Relaxed surfaces of Sc2ReTc3 (P63/mmc)

Miller indices refer to the conventional cell with roughly a = 5.2 Å, c = 8.6 Å. A slab's termination, or an adsorbate's site, needn't be the most stable one. Unless it was free, the lattice is the bulk crystal's, which may come from another functional.

A (10-10) slab (6 Re, 12 Sc and 18 Tc atoms), relaxed in r2SCAN:
36
Lattice="5.2416 0 0 0 8.5007 0 0 0 27.11" pbc="T T F"
Sc 0 4.72 7.579
Sc 0 8.031 7.579
Tc 2.621 6.376 7.693
Tc 1.2 2.125 8.272
Tc 4.042 2.125 8.272
Re 2.621 0.078 8.947
Re 2.621 4.172 8.947
Tc 1.232 6.376 9.783
Tc 4.009 6.376 9.783
Sc 0 0.549 10.54
Sc 0 3.701 10.54
Tc 2.621 2.125 10.63
Sc 2.621 4.786 12.018
Tc 0 6.376 11.986
Sc 2.621 7.966 12.018
Tc 1.354 2.125 12.795
Tc 3.888 2.125 12.795
Re 0 0 13.555
Re 0 4.25 13.555
Tc 1.354 6.376 14.315
Tc 3.888 6.376 14.315
Sc 2.621 0.535 15.092
Tc 0 2.125 15.124
Sc 2.621 3.715 15.092
Tc 2.621 6.376 16.48
Sc 0 4.799 16.57
Sc 0 7.952 16.57
Tc 1.232 2.125 17.327
Tc 4.009 2.125 17.327
Re 2.621 4.329 18.163
Re 2.621 8.422 18.163
Tc 1.2 6.376 18.838
Tc 4.042 6.376 18.838
Tc 2.621 2.125 19.417
Sc 0 0.469 19.531
Sc 0 3.781 19.531

A (0001) slab (8 Re, 16 Sc and 24 Tc atoms), relaxed in r2SCAN:
48
Lattice="5.2416 0 0 0 9.0787 0 0 0 31.9015" pbc="T T F"
Re 0 0.047 7.77
Sc 2.621 1.557 8.07
Sc 0 6.014 8.109
Tc 0 1.676 9.509
Tc 1.387 8.247 9.51
Tc 3.855 8.247 9.51
Tc 1.305 3.825 9.577
Tc 3.937 3.825 9.577
Tc 2.621 6.003 9.561
Sc 2.621 1.516 11.165
Sc 0 6.051 11.165
Re 0 9.077 11.628
Re 2.621 4.543 11.796
Sc 0 3.032 12.23
Sc 2.621 7.566 12.216
Tc 1.342 0.771 13.799
Tc 3.899 0.771 13.799
Tc 2.621 2.942 13.836
Tc 1.252 5.337 13.838
Tc 3.99 5.337 13.838
Tc 0 7.549 13.805
Sc 0 3.023 15.447
Sc 2.621 7.572 15.428
Re 2.621 4.539 15.915
Re 0 0 15.987
Sc 2.621 1.516 16.454
Sc 0 6.046 16.473
Tc 0 1.597 18.066
Tc 1.279 3.768 18.102
Tc 3.963 3.768 18.102
Tc 2.621 6.069 18.096
Tc 1.369 8.281 18.064
Tc 3.872 8.281 18.064
Sc 2.621 1.507 19.671
Sc 0 6.052 19.685
Re 0 9.075 20.105
Re 2.621 4.541 20.273
Sc 0 3.023 20.736
Sc 2.621 7.567 20.737
Tc 1.316 0.715 22.325
Tc 3.926 0.715 22.325
Tc 0 7.615 22.341
Tc 2.621 2.863 22.392
Tc 1.234 5.371 22.391
Tc 4.007 5.371 22.391
Sc 0 2.982 23.832
Sc 2.621 7.604 23.793
Re 2.621 4.493 24.132

A (10-12) slab (8 Re, 16 Sc and 24 Tc atoms), relaxed in r2SCAN:
48
Lattice="5.2416 0 0 0 12.4372 0 0 0 27.0453" pbc="T T F"
Sc 0 3.074 7.624
Tc 1.402 0.535 7.974
Tc 3.839 0.535 7.974
Sc 2.621 10.26 8.245
Tc 0 6.493 8.438
Re 2.621 2.539 9.031
Re 0 8.787 8.999
Tc 0 11.422 9.221
Sc 2.621 7.191 9.472
Tc 1.212 4.555 9.812
Tc 4.03 4.555 9.812
Sc 0 1.726 10.365
Sc 2.621 12.364 10.605
Tc 1.359 9.616 10.942
Tc 3.882 9.616 10.942
Sc 0 6.87 11.287
Tc 2.621 2.825 11.536
Re 2.621 5.353 11.899
Re 0 11.568 11.98
Tc 2.621 7.979 12.446
Sc 0 3.937 12.61
Tc 1.356 1.195 13.045
Tc 3.886 1.195 13.045
Sc 2.621 10.874 13.399
Sc 0 9.053 13.646
Tc 1.265 6.295 14
Tc 3.977 6.295 14
Sc 2.621 3.553 14.436
Tc 0 11.948 14.599
Re 0 2.137 15.147
Re 2.621 8.359 15.065
Tc 0 4.665 15.509
Sc 2.621 0.62 15.758
Tc 1.261 10.311 16.103
Tc 3.98 10.311 16.103
Sc 0 7.563 16.44
Sc 2.621 5.764 16.68
Tc 1.409 2.935 17.234
Tc 3.833 2.935 17.234
Sc 0 0.299 17.573
Tc 2.621 8.505 17.824
Re 0 4.951 18.014
Re 2.621 11.14 18.046
Tc 2.621 0.997 18.607
Sc 0 9.667 18.801
Tc 1.219 6.955 19.071
Tc 4.023 6.955 19.071
Sc 2.621 4.416 19.422

A (10-11) slab (12 Re, 24 Sc and 36 Tc atoms), relaxed in r2SCAN:
72
Lattice="9.9868 0 0 -2.751 10.1158 0 0 0 26.9126" pbc="T T F"
Re 3.757 1.026 7.662
Tc 1.538 0.448 7.921
Sc 6.819 4.579 8.028
Tc -0.312 5.343 8.097
Sc 5.337 9.58 8.052
Sc 1.834 3.193 8.566
Sc 0.445 8.324 8.565
Tc 5.471 0.093 9.122
Tc 4.749 2.797 9.07
Tc 4.089 5.139 9.154
Tc 3.458 7.576 9.164
Re 7.174 1.934 9.529
Re 5.854 7.045 9.566
Tc -0.246 1.214 9.673
Tc -0.878 3.753 9.667
Tc -1.604 6.438 9.666
Tc -2.331 8.979 9.671
Sc 2.738 0.767 10.38
Sc 1.309 5.784 10.358
Tc 2.073 8.665 10.981
Tc 3.381 3.682 11.108
Sc 6.361 4.452 11.059
Sc 4.951 9.487 11.072
Re -0.509 8.012 11.447
Re 0.857 2.954 11.464
Tc 8.348 2.232 11.826
Tc 6.978 7.375 11.848
Sc 5.429 1.486 11.892
Sc 4.026 6.519 11.896
Sc 0.434 0.124 12.505
Sc -0.961 5.168 12.523
Tc 1.291 7.129 13.097
Tc 0.624 9.706 13.103
Tc 2.674 2.007 13.151
Tc 1.918 4.677 13.154
Re 4.477 3.93 13.456
Re 3.117 9 13.457
Tc 7.671 0.806 13.762
Tc 6.97 3.223 13.81
Tc 6.303 5.801 13.816
Tc 5.676 8.252 13.758
Sc -0.076 2.689 14.408
Sc -1.432 7.761 14.39
Sc 4.916 1.327 15.02
Sc 3.568 6.41 15.017
Tc 1.997 0.581 15.086
Tc 0.616 5.554 15.065
Re 6.737 9.975 15.448
Re 8.103 4.917 15.465
Sc 2.643 3.442 15.841
Tc 4.213 9.247 15.805
Tc 5.521 4.264 15.932
Sc 1.233 8.478 15.853
Sc 7.607 2.046 16.532
Sc 6.285 7.145 16.555
Tc 0.604 1.599 17.24
Tc -0.062 3.95 17.242
Tc -0.789 6.492 17.246
Tc -1.515 9.176 17.246
Re 1.74 5.885 17.347
Re 3.171 0.88 17.384
Tc 4.136 5.353 17.749
Tc 5.596 0.017 17.843
Tc 4.874 2.721 17.79
Tc 3.505 7.79 17.758
Sc 7.149 4.605 18.348
Sc 5.759 9.736 18.347
Tc 7.906 7.586 18.816
Sc 2.257 3.349 18.86
Sc 0.775 8.35 18.885
Tc 8.807 2.365 18.992
Re 6.588 1.787 19.25

A (11-20) slab (8 Re, 16 Sc and 24 Tc atoms), relaxed in r2SCAN:
48
Lattice="8.5007 0 0 0 9.0787 0 0 0 25.2921" pbc="T T F"
Tc 2.125 3.599 7.665
Tc 6.376 5.479 7.665
Tc 2.125 1.437 8.701
Sc 4.71 3.004 8.711
Sc 8.041 3.004 8.711
Sc 0.459 6.075 8.711
Sc 3.791 6.075 8.711
Tc 6.376 7.642 8.701
Re 0 0 8.862
Re 4.25 0 8.862
Tc 2.125 3.839 9.918
Tc 6.376 5.24 9.918
Tc 6.376 0.825 9.985
Tc 2.125 8.253 9.985
Sc 0.546 1.512 11.32
Sc 3.704 1.512 11.32
Tc 6.376 2.891 11.334
Re 0 4.539 11.332
Re 4.25 4.539 11.332
Tc 2.125 6.188 11.334
Sc 4.797 7.566 11.32
Sc 7.955 7.566 11.32
Tc 2.125 3.764 12.62
Tc 6.376 5.315 12.62
Tc 6.376 0.775 12.672
Tc 2.125 8.303 12.672
Re 0 0 13.96
Re 4.25 0 13.96
Tc 2.125 1.648 13.958
Sc 4.797 3.027 13.972
Sc 7.955 3.027 13.972
Sc 0.546 6.052 13.972
Sc 3.704 6.052 13.972
Tc 6.376 7.43 13.958
Tc 2.125 3.714 15.307
Tc 6.376 5.365 15.307
Tc 6.376 0.7 15.374
Tc 2.125 8.378 15.374
Re 0 4.539 16.43
Re 4.25 4.539 16.43
Sc 0.459 1.535 16.581
Sc 3.791 1.535 16.581
Tc 6.376 3.103 16.592
Tc 2.125 5.976 16.592
Sc 4.71 7.543 16.581
Sc 8.041 7.543 16.581
Tc 6.376 0.94 17.627
Tc 2.125 8.139 17.627

A (10-13) slab (10 Re, 20 Sc and 30 Tc atoms), relaxed in r2SCAN with the first 19 atoms held:
60
Lattice="5.2416 0 0 2.6208 16.0535 0 0 0 26.6904" pbc="T T F"
Tc 3.886 13.992 11.242
Tc 6.597 13.992 11.242
Sc 2.621 0.688 11.41
Tc 5.242 4.704 12.029
Re 2.621 8.352 12.257
Tc 5.242 12 12.486
Sc 2.621 16.016 13.105
Tc 1.356 2.712 13.273
Tc 3.886 2.712 13.273
Sc 2.621 5.506 13.413
Sc 5.242 7.347 13.506
Re 5.242 14.453 13.459
Tc 3.977 10.141 13.646
Tc 6.506 10.141 13.646
Sc 2.621 12.891 13.814
Tc 2.621 0.853 14.433
Re 5.242 4.501 14.661
Tc 2.621 8.149 14.889
Sc 5.242 12.165 15.509
Re 5.242 0.255 7.729
Tc 2.621 4.002 7.788
Sc 5.242 7.715 8.319
Tc 4.004 10.439 8.537
Tc 6.479 10.439 8.537
Sc 2.621 13.16 8.662
Sc 5.242 15.134 8.742
Tc 1.455 1.841 8.848
Tc 3.787 1.841 8.848
Re 2.621 6.096 8.813
Sc 5.242 4.48 8.966
Tc 2.621 8.698 9.5
Re 5.242 12.216 9.859
Tc 2.621 15.863 10.073
Sc 2.621 3.843 10.721
Tc 1.253 6.618 10.852
Tc 3.989 6.618 10.852
Re 5.242 2.258 11.044
Sc 5.242 9.377 11.012
Sc 2.621 11.189 11.096
Tc 3.874 14.9 15.745
Tc 6.609 14.9 15.745
Sc 5.242 1.673 15.802
Re 2.621 10.586 15.789
Sc 2.621 3.488 15.903
Tc 1.362 6.25 16.067
Tc 3.879 6.25 16.067
Sc 5.242 9.073 16.165
Tc 2.621 13.037 16.966
Re 2.621 0.644 17.059
Tc 5.242 4.193 17.415
Sc 2.621 8.436 17.877
Tc 3.93 11.062 18.006
Tc 6.554 11.062 18.006
Re 5.242 6.909 18.06
Sc 5.242 13.743 18.14
Sc 2.621 15.881 18.244
Tc 1.391 2.476 18.356
Tc 3.851 2.476 18.356
Sc 2.621 5.218 18.571
Tc 5.242 9.189 19.029

A (11-22) slab (10 Re, 20 Sc and 30 Tc atoms), relaxed in r2SCAN:
60
Lattice="9.0787 0 0 0 9.9868 0 0 0 26.054" pbc="T T F"
Tc 3.112 0.333 7.674
Sc 7.487 1.744 8.327
Sc 6.155 6.653 8.329
Tc 1.005 9.798 8.549
Tc 3.785 4.686 8.614
Tc 5.232 9.758 8.63
Re 4.476 2.302 8.749
Tc 8.614 4.981 8.719
Re 0.013 7.373 8.737
Sc 1.579 2.671 8.862
Sc 3.011 7.663 8.885
Tc 7.437 9.042 9.58
Tc 6.221 4.024 9.652
Sc 3.002 0.366 10.582
Tc 8.3 3.41 10.65
Sc 1.55 5.381 10.571
Re 9.038 0.813 10.709
Re 4.536 5.789 10.704
Tc 5.307 8.323 10.763
Tc 3.754 3.278 10.932
Tc 0.753 8.305 10.88
Sc 6.038 1.308 11.078
Sc 7.598 6.31 11.08
Tc 1.489 2.655 11.921
Tc 3.007 7.626 11.954
Sc 6.056 4.041 12.71
Sc 7.572 9.027 12.728
Tc 3.721 2.022 13.006
Tc 8.265 1.966 13.034
Re 0 4.485 13.027
Tc 5.358 6.948 13.048
Tc 0.813 7.003 13.02
Re 4.539 9.478 13.027
Sc 3.023 4.928 13.344
Sc 1.507 9.929 13.326
Tc 6.071 1.344 14.1
Tc 7.589 6.314 14.133
Sc 1.481 2.659 14.974
Sc 3.041 7.661 14.976
Tc 5.325 5.691 15.122
Tc 8.326 0.664 15.174
Tc 3.772 0.646 15.291
Re 4.543 3.18 15.35
Re 0.041 8.157 15.345
Tc 0.778 5.559 15.404
Sc 7.528 3.589 15.483
Sc 6.077 8.604 15.472
Tc 2.858 4.945 16.402
Tc 1.642 9.915 16.474
Sc 6.068 1.307 17.169
Sc 7.5 6.298 17.192
Re 9.066 1.597 17.317
Tc 0.465 3.989 17.335
Re 4.603 6.667 17.305
Tc 5.293 4.284 17.44
Tc 3.846 9.198 17.424
Tc 8.074 9.158 17.505
Sc 2.923 2.317 17.725
Sc 1.591 7.225 17.727
Tc 5.967 8.636 18.38

A (21-30) slab (12 Re, 24 Sc and 36 Tc atoms), relaxed in r2SCAN:
72
Lattice="8.5007 0 0 0 13.8679 0 0 0 24.6224" pbc="T T F"
Tc 6.376 6.288 7.582
Sc 4.683 12.855 7.61
Sc 8.069 12.855 7.61
Tc 2.125 4.41 7.914
Tc 2.125 11.493 7.942
Tc 6.376 8.602 8.242
Re 0.006 10.017 8.201
Re 4.245 10.017 8.201
Tc 6.376 1.372 8.508
Sc 0.455 7.019 8.539
Sc 3.795 7.019 8.539
Tc 2.125 13.744 8.591
Sc 4.747 3.959 9.08
Sc 8.004 3.959 9.08
Tc 6.376 10.988 9.183
Tc 2.125 2.416 9.279
Tc 2.125 9.373 9.466
Re 0.031 0.986 9.718
Re 4.219 0.986 9.718
Tc 6.376 6.412 9.83
Tc 2.125 5.003 10.086
Tc 6.376 13.198 10.094
Sc 0.56 11.894 10.42
Sc 3.691 11.894 10.42
Sc 4.802 8.918 10.874
Sc 7.949 8.918 10.874
Tc 6.376 2.03 10.959
Tc 2.125 7.574 11.099
Tc 2.125 0.527 11.305
Re 0.012 5.963 11.378
Re 4.239 5.963 11.378
Tc 6.376 4.447 11.669
Sc 0.546 2.978 11.939
Sc 3.704 2.978 11.939
Tc 6.376 11.407 11.858
Tc 2.125 9.874 12.093
Tc 6.376 6.966 12.529
Sc 4.797 13.862 12.683
Sc 7.954 13.862 12.683
Tc 2.125 5.433 12.765
Tc 2.125 12.393 12.953
Re 4.262 10.877 13.244
Re 8.489 10.877 13.244
Tc 6.376 2.445 13.317
Tc 6.376 9.265 13.523
Tc 2.125 0.941 13.663
Sc 0.551 7.922 13.749
Sc 3.699 7.922 13.749
Sc 4.81 4.946 14.202
Sc 7.941 4.946 14.202
Tc 2.125 3.642 14.528
Tc 6.376 11.837 14.537
Tc 2.125 10.428 14.792
Re 4.281 1.986 14.905
Re 8.47 1.986 14.905
Tc 6.376 7.466 15.156
Tc 6.376 0.555 15.344
Tc 2.125 5.852 15.439
Sc 0.497 12.88 15.542
Sc 3.754 12.88 15.542
Tc 6.376 3.095 16.031
Tc 2.125 1.6 16.114
Sc 4.705 9.82 16.083
Sc 8.046 9.82 16.083
Re 4.256 6.823 16.421
Re 8.495 6.823 16.421
Tc 2.125 8.238 16.381
Tc 6.376 5.346 16.68
Tc 6.376 12.429 16.708
Sc 0.432 3.985 17.012
Sc 3.818 3.985 17.012
Tc 2.125 10.551 17.04

A (20-21) slab (10 Re, 20 Sc and 30 Tc atoms), relaxed in r2SCAN with the first 23 atoms held:
60
Lattice="5.2416 0 0 2.6208 17.597 0 0 0 25.4988" pbc="T T F"
Re 2.621 11.149 10.969
Sc 5.242 7.161 11.47
Sc 2.621 2.664 11.836
Tc 2.621 8.691 11.933
Tc 3.977 17.51 11.857
Tc 6.506 17.51 11.857
Re 2.621 15.255 12.065
Tc 5.242 4.222 12.197
Sc 5.242 10.249 12.295
Tc 3.977 13 12.273
Tc 6.506 13 12.273
Sc 2.621 5.752 12.66
Re 5.242 1.765 13.162
Sc 5.242 15.374 13.663
Sc 2.621 10.877 14.029
Tc 1.356 8.126 14.05
Tc 3.886 8.126 14.05
Tc 2.621 16.904 14.126
Re 5.242 5.871 14.258
Tc 5.242 12.435 14.39
Sc 2.621 0.865 14.488
Tc 1.356 3.616 14.466
Tc 3.886 3.616 14.466
Tc 1.171 1.058 7.523
Tc 4.071 1.058 7.523
Sc 5.242 3.72 7.504
Tc 5.242 9.936 7.808
Re 5.242 16.504 7.888
Sc 2.621 11.44 7.979
Tc 4.023 14.185 7.978
Tc 6.46 14.185 7.978
Tc 2.621 5.316 8.087
Sc 5.242 6.986 8.318
Re 2.621 2.803 8.669
Sc 2.621 16.542 9.214
Tc 3.921 9.318 9.614
Tc 6.563 9.318 9.614
Sc 5.242 12.045 9.663
Tc 2.621 0.451 9.777
Re 2.621 7.072 9.843
Tc 2.621 13.627 9.929
Sc 5.242 1.993 10.101
Tc 1.232 4.748 10.069
Tc 4.01 4.748 10.069
Sc 5.242 15.126 10.491
Sc 2.621 13.953 14.826
Re 5.242 10.039 15.432
Sc 2.621 5.991 15.786
Tc 5.242 7.517 16.143
Sc 5.242 1.441 16.185
Tc 3.871 16.344 16.307
Tc 6.612 16.344 16.307
Re 5.242 14.11 16.394
Tc 2.621 2.887 16.496
Sc 2.621 9.171 16.636
Tc 3.812 11.878 16.625
Tc 6.671 11.878 16.625
Sc 5.242 4.573 16.933
Re 2.621 0.553 17.302
Sc 2.621 14.186 17.867

A (20-23) slab (12 Re, 24 Sc and 36 Tc atoms), relaxed in r2SCAN with the first 29 atoms held:
72
Lattice="5.2416 0 0 2.6208 21.783 0 0 0 25.9852" pbc="T T F"
Sc 2.621 1.494 10.993
Tc 3.886 15.418 11.449
Tc 6.597 15.418 11.449
Tc 2.621 4.477 11.511
Re 2.621 7.114 11.617
Tc 2.621 9.752 11.724
Tc 3.977 20.594 11.786
Tc 6.506 20.594 11.786
Sc 2.621 12.735 12.242
Re 5.242 0.959 12.503
Sc 5.242 5.757 12.469
Sc 2.621 17.944 12.537
Sc 5.242 10.966 12.764
Tc 1.356 3.107 13.221
Tc 3.886 3.107 13.221
Tc 5.242 13.949 13.282
Re 5.242 16.587 13.389
Tc 5.242 19.224 13.496
Tc 1.265 8.284 13.557
Tc 3.977 8.284 13.557
Sc 2.621 0.424 14.014
Sc 2.621 15.23 14.241
Sc 2.621 5.634 14.309
Re 2.621 10.432 14.275
Sc 2.621 20.439 14.536
Tc 3.977 12.58 14.992
Tc 6.506 12.58 14.992
Tc 5.242 1.639 15.054
Re 5.242 4.276 15.16
Sc 5.242 4.223 7.627
Tc 5.242 7.599 8.031
Re 5.242 9.987 8.329
Tc 5.242 12.775 8.338
Tc 1.401 1.697 8.358
Tc 3.841 1.697 8.358
Sc 5.242 15.622 8.793
Sc 2.621 8.543 8.887
Sc 5.242 20.788 9.018
Re 2.621 3.854 9.067
Sc 2.621 13.74 9.221
Tc 1.251 5.983 9.601
Tc 3.991 5.983 9.601
Tc 5.242 0.342 9.814
Tc 2.621 16.937 9.811
Tc 1.418 11.09 9.966
Tc 3.823 11.09 9.966
Re 2.621 19.443 9.98
Sc 5.242 3.27 10.502
Re 5.242 13.282 10.64
Sc 5.242 8.469 10.75
Sc 5.242 18.051 10.767
Tc 5.242 6.893 15.221
Tc 3.883 17.74 15.425
Tc 6.6 17.74 15.425
Sc 5.242 9.877 15.753
Sc 2.621 2.915 15.949
Re 5.242 19.894 15.965
Sc 5.242 15.156 16.057
Sc 2.621 8.05 16.394
Tc 1.365 0.264 16.695
Tc 3.876 0.264 16.695
Re 2.621 13.676 16.793
Tc 2.621 11.029 16.946
Tc 1.43 5.352 17.044
Tc 3.812 5.352 17.044
Tc 2.621 16.095 16.955
Sc 2.621 19.496 17.401
Re 5.242 7.445 17.578
Sc 5.242 2.779 17.726
Sc 5.242 12.313 17.75
Tc 4.079 9.687 18.399
Tc 6.404 9.687 18.399

A (11-23) slab (12 Re, 24 Sc and 36 Tc atoms), relaxed in r2SCAN with the first 29 atoms held:
72
Lattice="9.0787 0 0 4.5393 11.5793 0 0 0 26.4107" pbc="T T F"
Sc 10.592 11.527 11.175
Tc 3.757 1.98 11.331
Tc 8.296 2.042 11.265
Tc 7.513 7.801 11.298
Sc 10.592 4.074 11.421
Re 4.539 4.461 11.779
Sc 7.566 4.848 12.137
Tc 5.322 6.942 12.227
Tc 1.566 1.121 12.26
Tc 9.862 6.88 12.293
Sc 12.105 8.974 12.383
Re 9.079 9.361 12.741
Sc 6.052 9.748 13.099
Tc 3.757 0.263 13.189
Tc 2.974 6.021 13.222
Tc 8.296 0.201 13.255
Sc 6.052 2.295 13.345
Re 9.079 2.682 13.703
Sc 3.026 3.068 14.061
Tc 5.322 5.101 14.217
Tc 9.862 5.162 14.151
Tc 10.644 10.921 14.184
Sc 7.566 7.195 14.307
Re 4.539 7.581 14.665
Sc 10.592 7.968 15.023
Tc 7.513 4.242 15.146
Tc 12.835 10.062 15.113
Tc 8.296 10.001 15.179
Sc 1.513 0.515 15.269
Tc 3.878 5.809 7.628
Tc 7.608 11.22 7.639
Sc 10.713 7.468 7.688
Re 4.484 8.069 8.199
Sc 7.49 8.46 8.405
Tc 5.473 10.588 8.408
Sc 7.445 0.979 8.536
Tc 9.762 10.51 8.455
Tc 10.458 4.664 8.607
Re 4.383 1.421 9.043
Sc 1.504 1.722 9.239
Tc 3.64 3.965 9.243
Tc 11.949 9.686 9.244
Tc 8.271 3.749 9.457
Sc 6.031 5.799 9.49
Re 9.09 6.276 9.871
Tc 6.088 2.948 10.23
Sc 3.018 6.632 10.269
Tc 9.82 8.732 10.28
Tc 5.256 8.659 10.415
Sc 7.534 10.755 10.511
Re 4.495 11.129 10.742
Re 4.53 0.921 15.725
Sc 7.514 1.275 15.943
Tc 5.286 3.427 16.003
Tc 9.816 3.237 16.222
Sc 3.018 5.43 16.168
Tc 6.081 9.115 16.201
Re 9.074 5.781 16.557
Sc 6.028 6.265 16.964
Tc 8.292 8.319 17
Tc 2.835 2.463 17.055
Tc 3.623 8.064 17.229
Sc 10.583 10.319 17.218
Re 4.462 10.584 17.388
Tc 9.502 1.368 17.844
Tc 10.435 7.408 17.852
Sc 7.449 11.204 17.899
Tc 5.328 1.496 17.957
Sc 7.447 3.563 18.032
Re 4.457 3.957 18.231
Sc 10.663 4.629 18.721
Tc 3.844 6.217 18.808

A (10-13) slab (20 Re, 40 Sc and 60 Tc atoms), relaxed in r2SCAN:
120
Lattice="10.4832 0 0 2.6208 16.0535 0 0 0 26.9185" pbc="T T F"
Re 10.453 0.43 7.701
Tc 2.57 3.889 7.831
Tc 7.954 3.916 7.813
Sc 10.59 7.705 8.332
Sc 5.158 7.756 8.335
Tc 9.381 10.382 8.525
Tc 3.748 10.541 8.457
Tc 11.89 10.508 8.451
Tc 6.427 10.423 8.57
Sc 2.569 13.213 8.647
Sc 7.864 12.977 8.669
Tc 1.538 1.863 8.848
Tc 8.925 1.916 8.845
Re 2.638 6.023 8.843
Re 7.876 6.065 8.829
Sc 5.207 15.115 8.778
Sc 10.461 15.171 8.787
Tc 3.974 1.77 8.94
Tc 6.477 1.799 8.955
Sc 5.245 4.427 8.977
Sc 10.502 4.469 9.009
Tc 7.875 8.749 9.452
Tc 2.626 8.566 9.577
Re 5.2 12.188 9.804
Re 10.474 12.203 9.851
Tc 7.837 15.789 10.035
Tc 13.086 15.953 10.021
Sc 2.635 3.791 10.758
Sc 7.852 3.846 10.752
Tc 9.218 6.62 10.82
Tc 6.473 6.657 10.803
Tc 1.273 6.545 10.902
Tc 4.029 6.576 10.894
Sc 5.213 9.399 10.977
Sc 10.512 9.356 10.992
Re 10.478 2.244 11.07
Sc 2.606 11.199 11.074
Sc 7.869 11.165 11.113
Re 5.25 2.299 11.164
Tc 3.828 13.992 11.211
Tc 6.572 13.973 11.163
Tc 9.152 13.989 11.178
Tc 11.87 14.011 11.225
Sc 2.614 0.681 11.42
Sc 7.86 0.712 11.429
Tc 5.225 4.668 12.055
Tc 10.499 4.718 12.052
Re 7.863 8.32 12.183
Re 2.621 8.326 12.282
Tc 10.476 12.033 12.498
Tc 5.251 12.068 12.478
Sc 2.619 16.024 13.111
Sc 7.863 15.991 13.102
Tc 1.334 2.718 13.296
Tc 3.838 2.653 13.344
Tc 6.627 2.683 13.332
Tc 9.159 2.742 13.285
Sc 7.86 5.527 13.423
Sc 2.624 5.481 13.454
Sc 10.485 7.326 13.496
Sc 5.238 7.373 13.465
Re 5.242 14.453 13.459
Re 10.483 14.453 13.459
Tc 6.528 10.135 13.623
Tc 9.187 10.111 13.634
Tc 4.024 10.201 13.575
Tc 11.719 10.171 13.587
Sc 2.62 12.915 13.817
Sc 7.864 12.883 13.808
Tc 2.611 0.786 14.44
Tc 7.869 0.821 14.42
Re 5.241 4.527 14.636
Re 10.482 4.533 14.736
Tc 7.846 8.135 14.866
Tc 2.637 8.186 14.863
Sc 10.485 12.142 15.489
Sc 5.248 12.173 15.498
Tc 6.655 14.915 15.707
Tc 9.097 14.896 15.693
Tc 11.814 14.918 15.741
Sc 5.257 1.654 15.845
Sc 10.476 1.688 15.806
Re 2.612 10.554 15.754
Re 7.868 10.61 15.848
Tc 3.911 14.934 15.756
Sc 2.65 3.454 15.941
Sc 7.833 3.497 15.926
Tc 3.834 6.278 16.025
Tc 6.59 6.308 16.017
Tc 1.39 6.197 16.116
Tc 9.128 6.233 16.099
Sc 10.493 9.007 16.166
Sc 5.227 9.062 16.16
Tc 7.88 12.954 16.898
Tc 2.647 13.118 16.884
Re 2.663 0.665 17.115
Re 7.871 0.65 17.067
Tc 5.236 4.287 17.342
Tc 10.47 4.104 17.467
Sc 2.617 8.426 17.942
Sc 7.843 8.384 17.909
Tc 3.888 11.083 17.979
Tc 11.868 11.055 17.964
Re 5.224 6.83 18.075
Re 10.47 6.789 18.09
Tc 9.42 10.937 18.074
Tc 6.324 10.99 18.071
Sc 10.505 13.736 18.132
Sc 5.277 13.792 18.14
Tc 1.435 2.431 18.348
Sc 7.914 15.694 18.272
Sc 2.62 15.93 18.25
Tc 8.964 2.471 18.393
Tc 4.114 2.312 18.461
Tc 6.456 2.346 18.468
Sc 2.704 5.097 18.584
Sc 7.756 5.149 18.587
Tc 10.392 8.938 19.105
Tc 5.293 8.964 19.088
Re 7.892 12.424 19.217
